Relaxed structures from a DFT study of interstitial H at the 1/2⟨111⟩ 71° mixed dislocation in W (Im-3m)

They can include metastable forms and reference structures, such as a clean host or a free molecule. Learned potentials proposed many of the starting structures, and made any amorphous part.

The defect in the dipole's cell (HW609), relaxed in PBEsol with the first 414 atoms held:
610
Lattice="37.532 0 -0.4553 1.2473 31.2353 0.4388 0 0 8.1959" pbc="T T T"
W 36.922 8.81 -0.157
W 33.022 10.916 -0.154
W 36.726 13.341 -0.213
W 33.29 2.059 -0.055
W 29.279 4.149 -0.1
W 21.42 4.219 -0.142
W 37.208 4.397 -0.07
W 25.363 6.362 -0.116
W 33.159 6.452 -0.11
W 17.566 6.561 -0.118
W 29.231 8.595 -0.12
W 21.526 8.669 -0.101
W 25.385 10.83 -0.106
W 17.797 11.057 -0.054
W 29.192 13.066 -0.135
W 21.614 13.177 -0.065
W 37.399 0.061 0.01
W 13.908 8.953 -0.039
W 6.756 9.249 0.12
W 10.371 11.446 0.058
W 6.653 13.708 0.131
W 2.994 11.273 0.212
W 3.523 6.744 0.343
W 3.838 2.419 0.469
W 7.911 0.322 0.568
W 7.907 4.784 0.565
W 15.943 0.062 0.672
W 11.978 2.424 0.666
W 35.546 11.012 0.735
W 35.432 15.554 0.689
W 24.043 4.155 0.781
W 31.907 4.207 0.823
W 16.131 4.413 0.751
W 27.957 6.356 0.797
W 20.171 6.474 0.792
W 35.771 6.537 0.798
W 12.288 6.76 0.789
W 24.091 8.611 0.802
W 31.803 8.641 0.783
W 16.423 8.842 0.838
W 27.934 10.818 0.79
W 20.313 10.959 0.836
W 24.13 13.098 0.822
W 31.718 13.124 0.751
W 35.968 2.169 0.872
W 12.826 11.303 0.92
W 16.62 13.393 0.892
W 20.399 15.504 0.876
W 16.709 17.959 0.935
W 9.076 9.259 1.008
W 9.16 13.718 0.997
W 12.926 15.843 0.955
W 9.161 18.182 1.005
W 5.337 20.39 1.029
W 12.977 20.359 0.983
W 1.452 22.523 1.033
W 16.852 22.491 0.982
W 9.16 22.655 1.008
W 13.052 24.835 1.013
W 5.264 24.85 1.003
W 1.271 26.945 0.972
W 9.16 27.111 1.008
W 5.193 29.272 0.968
W 13.122 29.267 1.047
W 5.451 11.428 1.072
W 1.678 13.475 1.123
W 5.385 15.907 1.051
W 1.591 18.018 1.079
W 1.912 8.925 1.174
W 2.36 4.516 1.311
W 6.277 6.861 1.318
W 2.561 0.18 1.399
W 6.558 2.53 1.437
W 10.575 0.283 1.526
W 37.806 20.226 1.523
W 14.682 2.297 1.61
W 10.719 4.663 1.593
W 34.229 13.221 1.635
W 37.92 15.684 1.569
W 18.784 4.309 1.671
W 34.549 4.293 1.742
W 22.768 6.404 1.702
W 30.556 6.389 1.712
W 14.949 6.658 1.708
W 26.66 8.584 1.707
W 18.968 8.748 1.732
W 34.368 8.715 1.682
W 30.483 10.849 1.685
W 22.843 10.88 1.731
W 26.659 13.057 1.709
W 11.452 9.096 1.848
W 15.3 11.17 1.795
W 19.111 13.28 1.779
W 15.421 15.735 1.838
W 7.911 11.514 1.931
W 11.654 13.638 1.864
W 7.902 15.95 1.929
W 11.69 18.141 1.892
W 15.507 20.279 1.878
W 7.886 20.421 1.924
W 4.017 22.598 1.932
W 11.729 22.629 1.912
W 15.649 24.765 1.923
W 7.863 24.883 1.917
W 3.912 27.032 1.891
W 11.777 27.084 1.933
W 7.839 29.327 1.903
W 4.376 9.074 2.019
W 4.16 13.613 1.998
W 4.102 18.114 1.963
W 15.78 29.173 1.978
W 0.517 11.131 2.072
W 0.861 6.637 2.158
W 5.245 0.282 2.342
W 1.129 2.289 2.257
W 5.096 4.655 2.27
W 9.261 2.533 2.429
W 13.256 0.18 2.469
W 17.369 2.176 2.541
W 9.531 6.867 2.54
W 36.726 13.341 2.519
W 36.627 17.897 2.471
W 29.279 4.149 2.632
W 21.42 4.219 2.59
W 13.451 4.529 2.555
W 25.363 6.362 2.616
W 33.159 6.452 2.622
W 17.566 6.561 2.614
W 29.231 8.595 2.612
W 21.526 8.669 2.631
W 36.922 8.81 2.575
W 25.385 10.83 2.626
W 33.022 10.916 2.578
W 29.192 13.066 2.597
W 37.399 0.061 2.742
W 33.29 2.059 2.677
W 37.208 4.397 2.662
W 13.908 8.953 2.693
W 17.797 11.057 2.678
W 21.614 13.177 2.667
W 14.137 13.515 2.74
W 17.91 15.619 2.723
W 10.371 11.446 2.79
W 10.42 15.925 2.807
W 14.206 18.062 2.78
W 6.628 18.173 2.849
W 10.435 20.409 2.82
W 6.588 22.644 2.835
W 14.294 22.57 2.815
W 2.66 24.786 2.824
W 10.456 24.877 2.831
W 6.541 27.09 2.815
W 2.529 29.18 2.769
W 10.478 29.326 2.844
W 6.756 9.249 2.852
W 2.994 11.273 2.944
W 6.653 13.708 2.863
W 2.88 15.809 2.904
W 2.798 20.323 2.869
W 14.401 27.02 2.856
W 3.523 6.744 3.075
W 3.838 2.419 3.201
W 7.911 0.322 3.3
W 7.907 4.784 3.297
W 15.943 0.062 3.404
W 11.978 2.424 3.398
W 35.432 15.554 3.421
W 24.043 4.155 3.513
W 16.131 4.413 3.483
W 27.957 6.356 3.529
W 20.171 6.474 3.524
W 35.771 6.537 3.53
W 12.288 6.76 3.521
W 24.091 8.611 3.534
W 31.803 8.641 3.515
W 27.934 10.818 3.522
W 35.546 11.012 3.467
W 31.718 13.124 3.483
W 35.968 2.169 3.604
W 31.907 4.207 3.555
W 16.423 8.842 3.57
W 20.313 10.959 3.568
W 24.13 13.098 3.554
W 16.62 13.393 3.624
W 20.399 15.504 3.608
W 9.076 9.259 3.741
W 12.826 11.303 3.652
W 9.16 13.718 3.729
W 12.926 15.843 3.687
W 16.709 17.959 3.667
W 9.161 18.182 3.737
W 12.977 20.359 3.715
W 16.852 22.491 3.714
W 9.16 22.655 3.74
W 13.052 24.835 3.745
W 5.264 24.85 3.735
W 1.271 26.945 3.704
W 9.16 27.111 3.74
W 5.193 29.272 3.7
W 5.451 11.428 3.804
W 5.385 15.907 3.783
W 1.591 18.018 3.811
W 5.337 20.39 3.761
W 1.452 22.523 3.765
W 13.122 29.267 3.779
W 1.912 8.925 3.906
W 1.678 13.475 3.855
W 2.36 4.516 4.043
W 6.277 6.861 4.05
W 2.561 0.18 4.131
W 6.558 2.53 4.169
W 10.576 0.283 4.258
W 14.682 2.297 4.342
W 10.719 4.663 4.325
W 37.92 15.684 4.301
W 37.806 20.226 4.255
W 18.784 4.309 4.403
W 22.768 6.404 4.434
W 30.556 6.389 4.444
W 14.949 6.658 4.44
W 26.66 8.584 4.439
W 34.368 8.715 4.414
W 30.483 10.849 4.417
W 26.659 13.057 4.441
W 34.229 13.221 4.367
W 34.549 4.293 4.474
W 18.968 8.748 4.464
W 22.843 10.88 4.463
W 15.3 11.17 4.526
W 19.111 13.28 4.511
W 11.452 9.096 4.58
W 11.655 13.638 4.596
W 15.421 15.735 4.57
W 11.69 18.141 4.624
W 15.507 20.279 4.61
W 11.729 22.629 4.644
W 7.863 24.883 4.649
W 3.912 27.032 4.623
W 7.839 29.327 4.635
W 7.911 11.514 4.663
W 4.16 13.613 4.73
W 7.902 15.95 4.661
W 4.102 18.114 4.695
W 7.886 20.421 4.656
W 4.017 22.598 4.664
W 15.649 24.765 4.655
W 11.777 27.084 4.665
W 15.78 29.173 4.71
W 4.376 9.074 4.751
W 0.517 11.131 4.804
W 0.861 6.637 4.89
W 1.129 2.289 4.989
W 5.096 4.655 5.002
W 5.245 0.282 5.074
W 13.256 0.18 5.201
W 9.261 2.533 5.161
W 36.627 17.897 5.203
W 17.369 2.176 5.273
W 21.42 4.219 5.322
W 13.451 4.529 5.287
W 25.363 6.362 5.348
W 17.566 6.561 5.346
W 9.53 6.866 5.272
W 29.231 8.595 5.344
W 36.922 8.81 5.307
W 33.022 10.916 5.31
W 29.192 13.066 5.329
W 36.726 13.341 5.251
W 33.29 2.059 5.409
W 29.279 4.149 5.364
W 37.207 4.397 5.394
W 33.159 6.452 5.354
W 21.526 8.669 5.363
W 13.908 8.953 5.425
W 25.385 10.83 5.358
W 17.797 11.057 5.41
W 21.614 13.177 5.399
W 37.399 0.061 5.474
W 10.371 11.446 5.522
W 14.137 13.515 5.472
W 17.91 15.619 5.455
W 10.42 15.925 5.539
W 14.206 18.062 5.511
W 14.294 22.57 5.547
W 6.541 27.09 5.547
W 2.529 29.18 5.501
W 6.756 9.249 5.584
W 6.653 13.708 5.595
W 2.88 15.809 5.636
W 6.628 18.173 5.581
W 2.798 20.323 5.601
W 10.435 20.409 5.552
W 6.588 22.644 5.567
W 2.66 24.786 5.556
W 10.456 24.877 5.563
W 14.401 27.02 5.588
W 10.478 29.326 5.576
W 2.994 11.273 5.676
W 3.523 6.744 5.807
W 3.838 2.419 5.933
W 7.911 0.322 6.032
W 7.907 4.784 6.029
W 15.943 0.062 6.136
W 11.978 2.424 6.13
W 24.043 4.155 6.245
W 16.131 4.413 6.215
W 31.803 8.641 6.246
W 35.546 11.012 6.199
W 31.718 13.124 6.215
W 35.432 15.554 6.153
W 35.968 2.169 6.336
W 31.907 4.207 6.287
W 27.957 6.356 6.261
W 20.171 6.474 6.256
W 35.771 6.537 6.262
W 12.288 6.76 6.253
W 24.091 8.611 6.266
W 16.423 8.842 6.302
W 27.934 10.818 6.254
W 20.313 10.959 6.3
W 24.13 13.098 6.286
W 20.399 15.504 6.34
W 12.826 11.303 6.384
W 16.62 13.393 6.356
W 12.926 15.843 6.419
W 16.709 17.959 6.399
W 12.977 20.359 6.447
W 16.852 22.491 6.446
W 1.271 26.945 6.436
W 5.193 29.272 6.432
W 9.076 9.26 6.472
W 5.451 11.428 6.536
W 9.16 13.718 6.46
W 5.385 15.907 6.515
W 1.591 18.018 6.543
W 9.161 18.182 6.469
W 5.337 20.39 6.493
W 1.452 22.523 6.497
W 9.16 22.655 6.472
W 13.052 24.835 6.477
W 5.264 24.85 6.467
W 9.16 27.111 6.472
W 13.122 29.267 6.511
W 1.912 8.925 6.638
W 1.678 13.475 6.587
W 2.36 4.516 6.775
W 6.277 6.861 6.782
W 2.561 0.18 6.863
W 6.558 2.53 6.901
W 10.575 0.283 6.99
W 37.92 15.684 7.033
W 37.806 20.226 6.987
W 14.682 2.297 7.074
W 18.784 4.309 7.135
W 10.719 4.663 7.057
W 34.368 8.715 7.146
W 30.483 10.849 7.149
W 34.229 13.221 7.099
W 34.549 4.293 7.206
W 22.768 6.404 7.166
W 30.556 6.389 7.176
W 14.949 6.658 7.172
W 26.66 8.584 7.171
W 18.968 8.748 7.196
W 22.843 10.88 7.195
W 26.659 13.057 7.173
W 19.111 13.28 7.243
W 11.452 9.096 7.312
W 15.3 11.17 7.259
W 11.654 13.638 7.328
W 15.421 15.735 7.302
W 15.507 20.279 7.342
W 7.911 11.514 7.395
W 7.902 15.95 7.393
W 4.102 18.114 7.427
W 11.69 18.141 7.356
W 7.886 20.421 7.388
W 4.017 22.598 7.396
W 11.729 22.629 7.376
W 15.649 24.765 7.387
W 7.863 24.883 7.381
W 3.912 27.032 7.355
W 11.777 27.084 7.397
W 15.78 29.173 7.442
W 7.839 29.327 7.367
W 4.376 9.074 7.483
W 0.517 11.131 7.536
W 4.16 13.613 7.462
W 0.861 6.637 7.622
W 1.129 2.289 7.721
W 5.096 4.655 7.734
W 5.245 0.282 7.806
W 13.256 0.18 7.933
W 9.261 2.532 7.893
W 36.627 17.897 7.935
W 17.369 2.176 8.005
W 13.451 4.529 8.019
W 9.531 6.866 8.004
W 14.137 13.515 8.204
W 17.91 15.619 8.187
W 14.206 18.062 8.244
W 2.529 29.18 8.234
W 10.42 15.925 8.271
W 6.628 18.173 8.313
W 2.798 20.323 8.333
W 10.435 20.409 8.284
W 6.588 22.644 8.299
W 14.294 22.57 8.279
W 2.66 24.786 8.288
W 10.456 24.877 8.295
W 14.401 27.02 8.32
W 6.541 27.09 8.279
W 10.478 29.326 8.308
W 2.88 15.809 8.368
W 25.342 1.912 -0.131
W 26.22 24.354 0.143
W 22.361 26.713 0.159
W 22.564 31.061 0.244
W 26.559 28.701 0.284
W 30.74 26.591 0.444
W 30.574 30.956 0.371
W 34.694 28.953 0.456
W 35.305 20.106 0.641
W 34.968 24.603 0.555
W 20.04 2.066 0.736
W 31.661 17.626 0.715
W 31.453 22.157 0.686
W 27.98 1.911 0.81
W 27.919 15.288 0.785
W 27.91 19.722 0.782
W 24.165 17.6 0.851
W 20.519 20.069 0.921
W 24.362 22.141 0.875
W 20.864 24.582 1.006
W 17.035 26.93 1.044
W 25.082 26.584 1.118
W 21.135 28.945 1.104
W 25.245 30.955 1.187
W 29.263 28.706 1.274
W 33.259 31.061 1.315
W 29.666 24.353 1.409
W 33.468 26.726 1.403
W 37.385 29.072 1.387
W 33.914 22.313 1.537
W 37.584 24.701 1.46
W 34.143 17.763 1.59
W 30.37 19.811 1.642
H 27.615 24.605 1.622
W 22.699 1.971 1.667
W 30.626 1.967 1.746
W 26.66 4.128 1.706
W 30.436 15.331 1.662
W 26.66 17.52 1.717
W 26.738 21.961 1.711
W 22.894 15.395 1.759
W 19.2 17.846 1.822
W 22.992 19.935 1.795
W 19.395 22.396 1.877
W 23.509 24.479 1.927
W 19.685 26.828 1.963
W 23.837 28.819 2.048
W 19.876 31.178 2.043
W 27.909 30.914 2.144
W 27.922 26.446 2.156
W 31.985 28.823 2.246
W 35.954 31.179 2.249
W 36.149 26.844 2.33
W 36.433 22.428 2.415
W 32.321 24.493 2.371
W 32.94 15.429 2.541
W 32.828 19.965 2.501
W 25.342 1.912 2.601
W 25.4 15.313 2.639
W 29.168 17.529 2.582
W 29.067 21.984 2.593
W 21.683 17.723 2.706
W 25.449 19.793 2.657
W 18.022 20.182 2.769
W 21.906 22.285 2.756
W 18.252 24.678 2.833
W 26.194 24.352 2.916
W 22.36 26.713 2.892
W 18.45 29.064 2.905
W 26.56 28.703 3.015
W 22.564 31.061 2.977
W 30.573 30.956 3.103
W 30.737 26.589 3.181
W 34.694 28.953 3.188
W 34.967 24.603 3.288
W 31.661 17.626 3.447
W 35.305 20.107 3.373
W 31.449 22.164 3.42
W 27.98 1.91 3.543
W 20.04 2.066 3.468
W 27.919 15.288 3.517
W 27.909 19.72 3.518
W 24.165 17.599 3.583
W 24.36 22.137 3.607
W 20.518 20.068 3.653
W 20.863 24.581 3.739
W 17.035 26.93 3.776
W 21.134 28.946 3.836
W 25.086 26.584 3.851
W 25.245 30.955 3.919
W 29.26 28.701 4.006
W 33.259 31.061 4.047
W 33.467 26.725 4.136
W 37.385 29.071 4.119
W 29.594 24.365 4.153
W 37.583 24.701 4.192
W 34.143 17.763 4.322
W 33.913 22.314 4.269
W 22.699 1.972 4.399
W 26.66 4.128 4.438
W 30.436 15.331 4.395
W 26.66 17.521 4.449
W 30.371 19.811 4.373
W 26.74 21.977 4.441
W 30.626 1.967 4.478
W 22.894 15.395 4.491
W 22.992 19.934 4.528
W 19.2 17.846 4.554
W 19.395 22.396 4.609
W 23.516 24.479 4.66
W 19.685 26.829 4.695
W 23.838 28.818 4.78
W 19.876 31.178 4.775
W 27.909 26.438 4.878
W 27.909 30.914 4.876
W 31.984 28.823 4.977
W 35.954 31.178 4.981
W 36.433 22.428 5.147
W 32.309 24.496 5.104
W 36.148 26.844 5.062
W 32.827 19.966 5.233
W 25.342 1.912 5.333
W 32.94 15.429 5.273
W 29.168 17.53 5.315
W 29.064 21.988 5.324
W 25.4 15.313 5.372
W 21.683 17.723 5.439
W 25.448 19.793 5.39
W 18.023 20.182 5.501
W 21.908 22.286 5.488
W 26.262 24.369 5.629
W 18.252 24.678 5.564
W 22.362 26.713 5.624
W 18.45 29.064 5.637
W 26.56 28.702 5.747
W 22.564 31.061 5.709
W 30.573 30.955 5.835
W 30.735 26.588 5.911
W 34.694 28.953 5.92
W 34.967 24.603 6.019
W 35.305 20.107 6.105
W 20.04 2.067 6.2
W 27.919 15.289 6.249
W 31.661 17.626 6.179
W 27.909 19.724 6.248
W 31.447 22.167 6.152
W 27.98 1.911 6.275
W 24.165 17.6 6.315
W 24.366 22.144 6.338
W 20.519 20.069 6.385
W 20.864 24.582 6.47
W 17.035 26.93 6.508
W 25.092 26.581 6.58
W 21.135 28.945 6.568
W 29.261 28.704 6.737
W 25.245 30.955 6.651
W 33.259 31.061 6.779
W 29.571 24.374 6.866
W 37.583 24.701 6.924
W 33.467 26.726 6.867
W 37.385 29.072 6.851
W 33.913 22.313 7
W 22.699 1.972 7.131
W 30.436 15.331 7.126
W 34.143 17.763 7.054
W 30.37 19.812 7.105
W 30.626 1.967 7.21
W 26.66 4.128 7.17
W 22.894 15.395 7.223
W 26.66 17.52 7.182
W 26.743 21.977 7.175
W 19.2 17.846 7.286
W 22.993 19.936 7.26
W 19.395 22.396 7.341
W 23.521 24.481 7.389
W 19.685 26.829 7.427
W 23.84 28.818 7.512
W 19.876 31.178 7.506
W 27.922 26.454 7.6
W 27.908 30.914 7.609
W 31.985 28.824 7.709
W 35.954 31.178 7.713
W 32.319 24.494 7.831
W 36.148 26.844 7.793
W 36.433 22.428 7.879
W 32.94 15.43 8.005
W 29.167 17.53 8.047
W 32.828 19.964 7.964
W 25.4 15.313 8.103
W 25.447 19.791 8.12
W 29.067 21.99 8.058
W 21.683 17.723 8.17
W 18.022 20.182 8.233
W 21.908 22.287 8.22
W 18.252 24.678 8.297
W 18.45 29.064 8.369
